Relaxed crystal structures

Cu3PS4 (Pmn21), relaxed in PBEsol:
{"group": "Pmn2_1", "cell": {"a": 7.157, "b": 6.24, "c": 5.991}, "sites": [["Cu", "2a", 0, 0.152, 0], ["Cu", "4b", 0.2468, 0.3248, 0.4917], ["P", "2a", 0, 0.8259, 0.5021], ["S", "2a", 0, 0.1391, 0.6243], ["S", "2a", 0, 0.8219, 0.1533], ["S", "4b", 0.2401, 0.6663, 0.6185]]}
